Relaxed structures from a DFT study of these cases:
- W on In's site with added H near the interface of amorphous HfO2 on amorphous In3GaZn2O8
- W on In's site near the interface of amorphous HfO2 on amorphous In3GaZn2O8

They can include metastable forms and reference structures, such as a clean host or a free molecule. Learned potentials proposed many of the starting structures, and made any amorphous part.

A periodic cell (Ga10HHf40In29O160WZn20, charge +3, net moment 1 μB), relaxed in HSE06:
261
Lattice="11 0 0 0 11 0 0 0 26.6804" pbc="T T T"
In 1.717 9.223 0.247
O 4.355 5.766 0.339
O 5.057 0.007 0.516
Ga 0.837 4.055 0.734
O 3.469 8.27 0.734
In 9.665 1.796 0.925
O 10.519 5.38 0.928
Zn 5.058 1.864 1.054
O 0.411 7.773 1.135
O 7.029 5.304 1.439
Zn 6.92 7.394 1.408
O 7.433 9.639 1.467
O 8.87 7.337 1.63
In 9.619 9.385 1.774
In 1.913 0.925 1.876
O 0.603 2.575 1.91
In 4.863 9.499 1.934
O 0.705 10.202 1.902
O 1.952 5.044 1.955
In 3.661 6.523 2.103
Zn 7.213 0.424 2.183
In 8.895 5.243 2.336
O 3.56 2.139 2.389
Zn 5.878 4.114 2.361
Ga 0.734 6.426 2.393
O 9.239 0.399 2.456
O 6.409 2.271 2.501
O 9.175 3.2 2.808
O 5.392 7.613 2.766
O 3.123 10.4 2.915
Zn 3.005 3.793 3.207
O 2.115 7.304 3.314
O 4.603 5.019 3.468
O 5.779 10.698 3.526
O 10.52 5.89 3.668
In 1.554 9.223 3.661
Zn 4.23 0.856 3.782
Zn 7.73 2.418 3.916
O 10.276 9.089 3.901
In 10.992 3.381 3.984
O 0.629 1.312 4.325
O 7.941 5.604 4.282
In 9.953 0.115 4.468
In 5.818 6.537 4.605
In 9.255 7.37 4.62
O 1.869 3.921 4.748
O 8.02 0.656 4.9
O 7.295 8.053 4.929
In 6.613 9.903 5.257
O 3.48 1.327 5.46
O 7.098 3.087 5.675
O 9.827 3.626 5.723
O 3.92 6.918 5.725
O 1.856 9.298 5.741
Ga 8.144 4.621 5.872
In 2.696 5.245 6.077
In 1.536 1.127 6.198
O 6.365 5.479 6.365
O 4.757 9.699 6.388
O 10.647 0.018 6.548
O 9.972 7.796 6.534
Ga 3.352 8.477 6.511
Ga 4.272 0.427 6.843
In 7.673 1.384 6.838
Zn 5.526 3.594 6.833
Zn 0.285 9.156 6.905
O 7.416 10.328 7.151
O 5.614 1.54 7.346
O 1.066 5.52 7.302
O 3.874 4.295 7.465
In 10.704 3.992 7.616
O 8.817 5.187 7.592
O 2.767 0.336 7.879
O 0.817 2.224 7.914
Ga 9.268 6.946 7.943
Zn 6.264 6.347 7.974
O 8.852 2.106 8.332
O 2.831 8.131 8.282
In 10.379 0.603 8.57
Zn 1.543 6.677 8.742
O 7.661 7.53 8.679
O 6.273 3.731 8.924
O 0.483 9.676 8.889
In 7.179 9.581 9.016
Zn 5.675 1.828 9.29
O 10.597 7.079 9.314
Zn 2.121 2.026 9.371
In 4.284 4.517 9.531
In 2.51 9.942 9.451
In 8.177 3.723 9.602
O 10.206 4.308 9.74
O 5.384 6.395 9.668
O 9.071 10.139 9.657
O 3.984 2.484 9.835
O 6.625 0.387 10.056
O 2.69 5.821 10.113
Ga 10.333 8.852 10.187
O 4.337 9.499 10.383
O 10.466 1.148 10.565
O 2.314 0.556 10.729
In 3.884 7.497 10.703
Ga 9.884 5.957 10.784
In 6.984 7.011 11.015
In 8.463 0.678 11.139
O 1.673 3.128 11.102
O 8.079 5.29 11.113
O 6.793 9.03 11.084
O 9.121 7.659 11.208
O 1.94 8.143 11.272
O 8.503 2.748 11.544
Ga 5.543 10.385 11.51
In 10.669 3.017 11.557
Zn 0.799 0.309 11.899
In 3.61 2.057 11.874
O 4.053 4.245 11.936
O 10.815 9.464 11.934
In 2.046 4.987 11.974
O 10.902 5.291 12.146
O 5.488 1.096 12.331
O 5.2 6.884 12.383
Zn 8.101 4.174 12.881
O 8.028 10.748 12.92
W 1.275 8.423 13.016
In 8.959 8.841 12.951
O 10.917 1.554 13.185
Ga 4.982 5.191 13.175
O 1.853 10.15 13.21
O 2.119 6.607 13.429
O 5.163 9.918 13.461
O 2.832 1.481 13.66
O 6.412 4.216 13.708
O 10.649 7.632 13.765
O 1.303 4.095 13.875
O 7.626 7.654 13.915
Zn 5.762 8.108 13.917
Hf 6.355 0.48 14.232
O 9.326 4.582 14.319
Zn 3.411 10.642 14.25
Hf 0.065 5.691 14.375
H 0.832 10.511 14.532
Hf 1.291 2.321 14.629
Zn 9.803 0.901 14.736
O 4.3 5.316 14.895
O 1.957 8.514 14.926
O 5.255 1.976 15.111
O 8.083 0.494 15.352
O 0.346 10.723 15.352
Zn 8.227 6.781 15.511
Hf 3.089 6.924 15.477
O 4.831 8.017 15.61
O 10.529 2.484 15.687
Hf 5.835 3.933 15.724
O 1.487 5.793 15.977
O 5.783 10.742 16.078
O 9.991 6.018 16.178
O 3.045 10.769 16.176
O 2.459 2.452 16.263
O 7.532 2.857 16.301
O 6.949 5.491 16.343
Hf 9.28 3.931 16.403
Hf 4.311 1.26 16.832
Hf 1.444 9.606 16.801
O 7.633 7.99 16.994
Hf 5.779 8.954 17.168
Hf 7.798 0.97 17.309
O 4.715 3.426 17.302
O 2.532 7.84 17.372
O 10.806 8.285 17.422
O 0.087 4.152 17.633
O 9.471 10.718 17.649
Hf 0.581 6.387 17.736
Hf 1.967 3.339 17.958
O 9.215 2.102 18.246
O 8.626 4.693 18.175
O 5.938 1.294 18.258
Hf 7.068 6.047 18.331
Hf 9.015 8.843 18.328
O 5.302 7.402 18.388
O 4.467 9.915 18.487
O 7.197 10.056 18.466
O 1.308 10.668 18.489
O 3.363 1.927 18.669
O 2.148 5.191 18.753
O 0.875 2.125 19.123
Hf 10.468 0.571 19.247
O 5.984 4.833 19.32
Hf 5.249 3.018 19.429
Hf 3.627 8.143 19.422
Hf 9.998 3.69 19.453
O 10.648 5.883 19.542
O 8.333 7.22 19.47
O 1.488 7.718 19.774
O 10.01 9.515 19.978
Hf 5.887 10.7 20.014
Hf 2.503 0.683 20.088
O 6.824 2.436 20.483
O 4.513 1.032 20.705
O 9.809 1.945 20.703
O 8.669 4.528 20.722
Hf 1.512 5.788 20.684
O 3.621 6.559 20.672
O 2.711 9.717 20.745
O 5.063 9.031 20.88
O 0.636 0.196 20.999
O 0.465 3.99 21.026
O 4.319 3.687 21.147
Hf 9.273 6.364 21.154
Hf 0.698 9.083 21.201
O 7.316 10.632 21.356
O 2.301 1.933 21.706
O 0.091 6.979 21.9
Hf 7.467 3.476 21.99
Hf 0.315 2.144 22.071
O 8.011 7.624 22.094
Hf 4.398 5.483 22.239
O 6.412 5.204 22.399
Hf 4.154 2.143 22.646
O 2.257 5.63 22.558
Hf 3.898 9.131 22.593
Hf 8.193 9.536 22.665
O 1.956 8.559 22.823
O 10.207 9.404 22.789
O 4.214 0.024 23.108
O 8.862 5.381 23.084
O 6.193 2.348 23.253
O 8.883 2.622 23.27
O 4.8 7.371 23.271
O 4.039 4.037 23.638
O 0.595 0.668 23.71
O 0.426 3.241 23.807
Hf 7.262 6.588 23.803
Hf 1.35 6.866 23.839
O 7.279 8.646 24.272
O 8.616 10.913 24.261
Hf 9.72 4.204 24.536
O 3.212 1.81 24.55
Hf 7.533 1.704 24.676
Hf 10.514 10.243 24.679
O 3.739 9.191 24.845
O 6.142 0.191 24.937
O 10.934 5.902 24.919
O 5.756 5.804 25.001
O 2.812 6.301 25.064
Hf 4.135 0.104 25.245
Hf 1.18 1.897 25.237
O 0.585 8.494 25.243
O 8.052 3.5 25.491
O 8.407 6.257 25.506
Hf 3.856 4.34 25.603
Hf 4.493 7.388 25.587
Hf 7.299 9.881 26.064
O 10.863 0.563 26.186
O 10.604 3.118 26.198
O 9.305 9.137 26.225
O 2.177 3.492 26.276
Zn 6.787 4.706 26.294
O 5.287 3.206 26.409
Hf 10.035 7.097 26.363
O 2.388 0.271 26.494
O 6.035 8.305 26.566
O 7.941 0.957 26.652

A periodic cell (Ga10HHf40In29O160WZn20, charge +3, net moment 1 μB), relaxed in HSE06:
261
Lattice="11 0 0 0 11 0 0 0 26.6804" pbc="T T T"
O 5.231 3.374 0.017
In 1.702 9.249 0.25
O 4.319 5.856 0.351
O 5.057 10.986 0.495
Ga 0.808 4.083 0.741
O 3.458 8.318 0.745
In 9.645 1.819 0.938
O 10.474 5.392 0.931
Zn 5.02 1.799 1.086
O 0.421 7.77 1.13
O 7.036 5.368 1.433
Zn 6.912 7.437 1.425
O 7.403 9.685 1.478
O 8.868 7.376 1.655
In 9.589 9.412 1.787
In 1.869 0.944 1.893
O 0.566 2.595 1.906
O 0.669 10.215 1.885
Zn 5.734 4.106 2.047
O 1.926 5.065 1.958
In 4.839 9.523 1.963
In 3.633 6.564 2.135
Zn 7.197 0.446 2.267
O 3.522 2.133 2.411
In 8.867 5.245 2.361
Ga 0.71 6.438 2.407
O 9.222 0.416 2.461
O 6.391 2.276 2.489
O 5.376 7.638 2.769
O 9.149 3.209 2.85
O 3.086 10.419 2.921
Zn 3.003 3.814 3.204
O 2.081 7.326 3.341
O 4.612 5.015 3.385
In 1.506 9.249 3.649
O 5.733 10.71 3.554
O 10.498 5.894 3.68
Zn 4.183 0.868 3.816
Zn 7.634 2.494 3.939
O 10.256 9.109 3.924
In 10.97 3.389 4.014
O 0.607 1.315 4.33
O 7.932 5.584 4.325
In 9.905 0.145 4.476
In 5.837 6.485 4.568
In 9.229 7.379 4.62
O 1.865 3.934 4.747
O 7.968 0.684 4.901
O 7.272 8.052 4.887
In 6.598 9.895 5.266
O 3.448 1.333 5.504
O 3.938 6.915 5.692
O 1.833 9.356 5.729
O 7.086 3.095 5.755
O 9.828 3.613 5.788
Ga 8.134 4.619 5.921
In 2.721 5.242 6.069
In 1.503 1.073 6.207
O 6.353 5.519 6.414
Ga 3.336 8.482 6.436
O 4.743 9.713 6.405
O 9.885 7.755 6.571
O 10.605 10.996 6.553
Ga 4.28 0.447 6.866
In 7.675 1.368 6.867
Zn 5.537 3.622 6.945
Zn 0.234 9.108 6.851
O 7.463 10.296 7.149
O 1.097 5.521 7.296
O 5.619 1.542 7.398
O 3.875 4.368 7.544
In 10.771 4.002 7.642
O 8.784 5.104 7.666
O 2.799 0.365 7.954
O 0.781 2.165 7.951
Zn 5.959 6.422 7.972
Ga 9.166 6.885 7.969
O 2.796 8.105 8.186
In 10.381 0.533 8.593
O 8.689 1.902 8.578
Zn 1.57 6.657 8.739
O 7.552 7.467 8.747
O 0.521 9.643 8.824
O 6.212 3.732 9.028
In 7.27 9.547 9.013
Zn 5.658 1.811 9.344
O 10.535 6.959 9.277
Zn 2.13 1.902 9.396
In 2.591 9.843 9.362
In 8.168 3.813 9.547
In 4.199 4.517 9.628
O 5.173 6.437 9.722
O 10.232 4.283 9.758
O 9.147 10.018 9.785
O 3.95 2.439 9.892
O 6.516 0.244 10.068
Ga 10.527 8.699 10.119
O 2.561 5.904 10.273
O 10.484 1.056 10.613
O 4.28 9.307 10.587
O 2.288 0.313 10.827
Ga 9.926 5.944 10.882
In 6.831 6.953 10.893
In 8.393 0.801 10.977
O 1.673 3.01 11.094
O 8.106 5.397 11.109
In 3.675 7.435 11.222
O 1.152 8.266 11.237
O 6.909 8.971 11.257
O 9.465 7.743 11.371
O 8.447 2.823 11.495
In 10.628 2.973 11.502
Ga 5.547 10.329 11.578
In 3.571 2.046 11.94
Zn 0.787 0.398 12.026
O 4.022 4.24 11.956
H 2.717 10.067 11.994
In 1.984 4.884 12.051
O 5.411 1.081 12.337
O 10.826 5.045 12.251
O 5.329 6.824 12.494
In 8.595 9.017 12.718
O 2.686 9.521 12.809
O 8.034 0.007 12.858
Zn 7.994 4.18 12.869
O 10.813 9.727 13.034
O 2.516 6.846 13.094
W 1.035 8.347 13.136
O 10.808 1.621 13.209
Ga 4.932 5.157 13.242
O 2.609 1.184 13.543
O 5.383 9.942 13.551
O 6.291 4.061 13.71
O 10.915 7.128 13.746
O 1.546 3.93 13.866
Zn 5.839 8.079 14.002
O 7.721 7.814 14.052
Hf 6.38 0.589 14.258
Zn 3.464 10.529 14.287
O 8.948 4.801 14.405
Zn 9.818 0.481 14.464
Hf 10.98 5.101 14.534
Hf 1.236 2.08 14.751
O 1.776 8.598 14.876
O 4.308 5.385 14.978
O 5.096 1.962 15.119
O 8.162 0.44 15.331
O 10.658 3.224 15.446
O 0.466 0.205 15.531
Zn 8.326 6.689 15.452
Hf 3.057 7.005 15.468
O 4.778 8.107 15.603
Hf 5.763 3.908 15.748
O 1.499 5.794 15.898
O 3.108 10.693 16.178
O 5.896 10.839 16.154
O 2.446 2.378 16.319
O 7.422 2.752 16.256
O 9.996 5.938 16.292
O 7.021 5.372 16.387
Hf 9.058 3.965 16.547
Hf 1.31 9.802 16.735
Hf 4.307 1.221 16.908
O 7.603 7.936 17.013
Hf 5.788 8.983 17.175
Hf 7.79 0.908 17.28
O 4.678 3.416 17.338
O 2.491 7.846 17.307
O 10.788 8.325 17.363
O 0.106 4.173 17.735
Hf 0.599 6.411 17.694
O 9.468 10.714 17.679
Hf 1.978 3.366 17.981
O 9.259 2.164 18.082
O 5.96 1.311 18.321
O 8.566 4.706 18.313
Hf 7.019 6.099 18.346
Hf 9.012 8.82 18.328
O 5.271 7.441 18.374
O 4.474 9.971 18.472
O 7.202 10.042 18.469
O 1.311 10.701 18.5
O 3.369 1.94 18.718
O 2.178 5.233 18.751
Hf 10.481 0.585 19.244
O 0.899 2.133 19.151
O 5.917 4.888 19.325
Hf 3.592 8.191 19.408
Hf 5.244 3.05 19.465
Hf 10.027 3.714 19.478
O 10.655 5.946 19.543
O 8.303 7.235 19.491
O 1.49 7.761 19.764
O 10.017 9.51 19.971
Hf 5.888 10.736 20.021
Hf 2.5 0.726 20.136
O 6.838 2.524 20.506
O 4.525 1.069 20.743
O 9.8 1.956 20.654
Hf 1.513 5.827 20.671
O 3.613 6.628 20.688
O 2.705 9.751 20.749
O 8.726 4.546 20.792
O 5.054 9.07 20.867
O 0.618 0.217 21.011
O 0.478 4.01 21.028
O 4.298 3.719 21.176
Hf 9.276 6.399 21.161
Hf 0.693 9.105 21.208
O 7.331 10.677 21.345
O 2.288 1.954 21.754
O 0.093 7.008 21.909
Hf 7.465 3.544 22.025
Hf 0.287 2.165 22.084
O 8.008 7.66 22.096
Hf 4.379 5.52 22.256
O 6.396 5.259 22.396
O 2.247 5.652 22.555
Hf 3.897 9.15 22.59
Hf 4.156 2.182 22.679
Hf 8.2 9.57 22.655
O 1.959 8.575 22.822
O 10.213 9.43 22.791
O 4.197 0.045 23.117
O 8.834 5.426 23.116
O 8.925 2.644 23.244
O 6.2 2.384 23.269
O 4.819 7.407 23.272
O 0.591 0.702 23.719
O 4.056 4.073 23.677
O 0.44 3.274 23.807
Hf 7.231 6.647 23.802
Hf 1.34 6.889 23.843
O 8.627 10.942 24.241
O 7.27 8.704 24.26
Hf 9.732 4.226 24.527
O 3.238 1.848 24.589
Hf 7.563 1.713 24.657
Hf 10.512 10.269 24.689
O 3.713 9.208 24.843
O 6.135 0.243 24.935
O 10.915 5.934 24.925
O 5.734 5.834 25.012
O 2.81 6.318 25.055
Hf 4.122 0.114 25.246
O 0.575 8.52 25.245
Hf 1.18 1.926 25.251
O 8.027 3.536 25.442
O 8.37 6.319 25.525
Hf 3.846 4.404 25.645
Hf 4.482 7.432 25.613
Hf 7.281 9.924 26.077
O 10.86 0.591 26.19
O 10.582 3.137 26.191
O 9.29 9.171 26.233
O 2.153 3.545 26.272
Zn 6.881 4.835 26.265
Hf 10.018 7.125 26.381
O 2.38 0.303 26.498
O 7.952 0.991 26.62
O 6.046 8.325 26.551

A periodic cell (Ga10HHf40In29O160WZn20, charge +1, net moment 1 μB), relaxed in HSE06:
261
Lattice="11 0 0 0 11 0 0 0 26.6804" pbc="T T T"
In 1.725 9.241 0.232
O 4.35 5.784 0.334
O 5.088 0.009 0.495
Ga 0.835 4.08 0.739
O 3.473 8.286 0.728
O 10.521 5.407 0.922
In 9.65 1.811 0.963
Zn 5.144 1.865 1.07
O 0.403 7.81 1.131
O 7.048 5.289 1.437
Zn 6.918 7.365 1.39
O 7.417 9.681 1.486
O 8.861 7.357 1.59
In 9.608 9.404 1.789
In 1.957 0.95 1.853
O 0.636 2.585 1.91
O 1.955 5.078 1.938
In 4.904 9.509 1.935
O 0.708 10.248 1.855
In 3.674 6.536 2.112
In 8.919 5.255 2.347
Zn 7.238 0.398 2.357
O 3.613 2.145 2.385
Zn 5.952 4.102 2.437
Ga 0.741 6.46 2.388
O 9.248 0.405 2.513
O 6.457 2.256 2.557
O 9.191 3.191 2.764
O 5.411 7.62 2.756
O 3.156 10.425 2.856
Zn 3.043 3.811 3.176
O 2.12 7.359 3.278
O 4.623 5.027 3.429
In 1.54 9.28 3.585
O 5.79 10.671 3.594
O 10.521 5.952 3.656
Zn 4.244 0.851 3.806
O 10.276 9.082 3.87
Zn 7.812 2.414 3.995
In 0.035 3.301 3.979
O 7.929 5.605 4.235
O 0.657 1.244 4.337
In 9.965 0.066 4.566
In 5.822 6.56 4.612
O 1.893 3.941 4.685
In 9.29 7.369 4.669
O 7.337 8.068 4.922
O 8.041 0.64 4.993
In 6.674 9.905 5.347
O 3.523 1.284 5.502
O 9.8 3.593 5.607
O 3.861 6.892 5.596
O 1.908 9.48 5.613
O 7.095 3.051 5.724
Ga 8.115 4.617 5.829
In 2.666 5.207 6.103
In 1.585 0.947 6.21
O 6.343 5.479 6.303
Ga 3.332 8.474 6.335
O 4.79 9.648 6.384
O 10.024 7.83 6.562
O 10.703 10.891 6.586
Ga 4.336 0.383 6.878
Zn 5.534 3.585 6.921
In 7.685 1.399 6.989
Zn 0.494 9.039 7.007
O 1.01 5.34 7.31
O 7.458 10.335 7.262
O 5.616 1.545 7.434
O 3.857 4.313 7.5
O 8.845 5.22 7.453
In 10.604 3.829 7.605
O 2.849 0.209 7.928
O 0.929 2.121 7.901
Ga 9.248 6.931 7.92
O 2.437 8.105 7.92
O 9.182 2.226 8.099
Zn 6.407 6.054 8.083
In 10.454 0.545 8.594
Zn 1.46 6.542 8.715
O 7.643 7.497 8.727
O 6.344 4.129 8.826
O 0.5 9.669 8.967
In 7.135 9.567 9.121
O 10.527 6.95 9.3
Zn 5.507 1.397 9.432
Zn 2.217 1.924 9.359
In 2.633 9.772 9.441
In 4.27 4.554 9.562
In 8.063 3.428 9.738
O 5.242 6.496 9.65
O 7.377 1.393 9.766
O 10.081 4.222 9.774
O 4.05 2.512 9.854
O 9.063 10.024 9.878
O 5.32 10.465 9.87
O 2.595 5.904 10.193
Ga 10.389 8.676 10.184
O 10.63 1.065 10.602
O 2.448 0.424 10.745
Ga 9.803 5.828 10.838
In 3.789 7.606 10.759
In 6.89 6.882 10.921
O 1.741 3.108 11.054
In 8.67 0.741 11.238
O 7.983 5.2 11.16
O 9.134 7.572 11.275
O 6.773 8.894 11.275
O 0.751 8.266 11.418
In 10.758 2.99 11.56
Ga 5.756 10.465 11.711
O 8.675 2.763 11.805
In 3.607 2.128 11.912
O 4.023 4.291 11.944
In 2.007 5.013 12.031
Zn 1.024 0.348 12.064
H 2.685 9.636 12.057
O 10.832 5.127 12.238
O 5.477 1.232 12.344
O 5.168 6.877 12.407
O 7.606 10.82 12.718
In 8.513 8.857 12.795
O 2.207 9.743 12.889
Zn 8.007 4.168 12.959
O 10.893 1.492 13.202
Ga 4.913 5.224 13.222
O 10.36 9.709 13.215
W 0.783 8.235 13.283
O 2.2 6.788 13.39
O 5.157 10.017 13.521
O 2.671 1.317 13.561
O 6.268 4.132 13.732
O 1.486 3.953 13.813
Zn 5.62 8.118 13.916
O 10.522 7.184 14.019
O 7.476 7.746 14.081
Hf 6.329 0.638 14.277
Zn 3.328 10.583 14.276
Zn 9.927 0.215 14.478
O 8.935 4.841 14.483
Hf 10.984 5.173 14.54
Hf 1.206 2.127 14.729
O 4.274 5.41 14.965
O 1.673 8.591 15.048
O 5.07 2.005 15.144
O 8.177 0.488 15.212
O 10.657 3.274 15.443
Zn 8.293 6.686 15.433
Hf 2.967 7.003 15.487
O 0.509 0.256 15.614
O 4.692 8.131 15.61
Hf 5.728 3.955 15.745
O 1.471 5.733 16.001
O 5.906 10.846 16.144
O 7.407 2.764 16.242
O 3.109 10.71 16.203
O 2.436 2.404 16.317
O 6.981 5.385 16.422
O 9.951 5.946 16.389
Hf 9.056 3.983 16.547
Hf 1.304 9.798 16.742
Hf 4.275 1.253 16.904
O 7.575 7.942 17.022
Hf 7.777 0.905 17.218
Hf 5.751 8.969 17.152
O 4.666 3.453 17.359
O 2.483 7.824 17.405
O 10.763 8.328 17.417
O 9.448 10.699 17.639
Hf 0.544 6.413 17.735
O 0.048 4.144 17.771
Hf 1.928 3.366 17.979
O 9.228 2.127 18.102
O 5.945 1.321 18.298
O 8.508 4.662 18.342
Hf 8.977 8.819 18.328
Hf 6.994 6.094 18.365
O 5.255 7.439 18.377
O 4.456 9.957 18.476
O 7.18 10.055 18.458
O 1.291 10.688 18.552
O 3.34 1.952 18.715
O 2.133 5.205 18.798
Hf 10.449 0.569 19.235
O 0.87 2.12 19.166
Hf 5.225 3.054 19.45
O 5.892 4.905 19.377
Hf 3.542 8.181 19.376
Hf 9.973 3.688 19.495
O 8.287 7.23 19.502
O 10.616 5.923 19.577
O 1.436 7.747 19.802
O 9.975 9.527 19.98
Hf 5.872 10.732 20.004
Hf 2.468 0.715 20.12
O 6.812 2.516 20.507
O 4.503 1.066 20.727
O 9.766 1.933 20.669
Hf 1.477 5.812 20.689
O 3.585 6.631 20.677
O 2.686 9.74 20.748
O 8.697 4.54 20.819
O 5.046 9.076 20.875
O 0.593 0.213 21.025
O 0.436 3.995 21.055
O 4.271 3.713 21.161
Hf 9.252 6.393 21.178
Hf 0.665 9.107 21.214
O 7.306 10.673 21.348
O 2.265 1.948 21.746
O 0.063 7.003 21.938
Hf 7.433 3.529 22.029
Hf 0.267 2.151 22.079
O 7.988 7.662 22.112
Hf 4.372 5.523 22.222
O 6.385 5.255 22.406
O 2.24 5.657 22.561
Hf 3.885 9.151 22.575
Hf 4.133 2.175 22.653
Hf 8.168 9.576 22.669
O 1.939 8.586 22.828
O 10.182 9.429 22.801
O 4.194 0.043 23.109
O 8.831 5.428 23.133
O 6.173 2.38 23.274
O 8.889 2.647 23.262
O 4.784 7.398 23.274
O 4.03 4.079 23.64
O 0.574 0.692 23.719
O 0.418 3.259 23.814
Hf 7.238 6.637 23.825
Hf 1.332 6.895 23.845
O 8.609 10.955 24.248
O 7.251 8.699 24.28
Hf 9.723 4.227 24.54
O 3.206 1.842 24.551
Hf 7.532 1.731 24.682
Hf 10.489 10.271 24.694
O 6.138 0.226 24.923
O 10.916 5.928 24.925
O 3.728 9.217 24.852
O 5.742 5.826 25.01
O 2.796 6.332 25.068
Hf 4.132 0.131 25.236
Hf 1.168 1.92 25.244
O 0.567 8.524 25.241
O 8.044 3.541 25.474
O 8.374 6.327 25.529
Hf 3.862 4.355 25.609
Hf 4.476 7.413 25.597
Hf 7.272 9.931 26.093
O 10.853 0.593 26.194
O 10.595 3.137 26.212
O 9.284 9.184 26.232
O 2.172 3.516 26.274
Zn 6.77 4.719 26.3
O 5.29 3.201 26.395
Hf 10.013 7.132 26.373
O 2.39 0.298 26.475
O 7.949 0.992 26.635
O 6.033 8.321 26.578
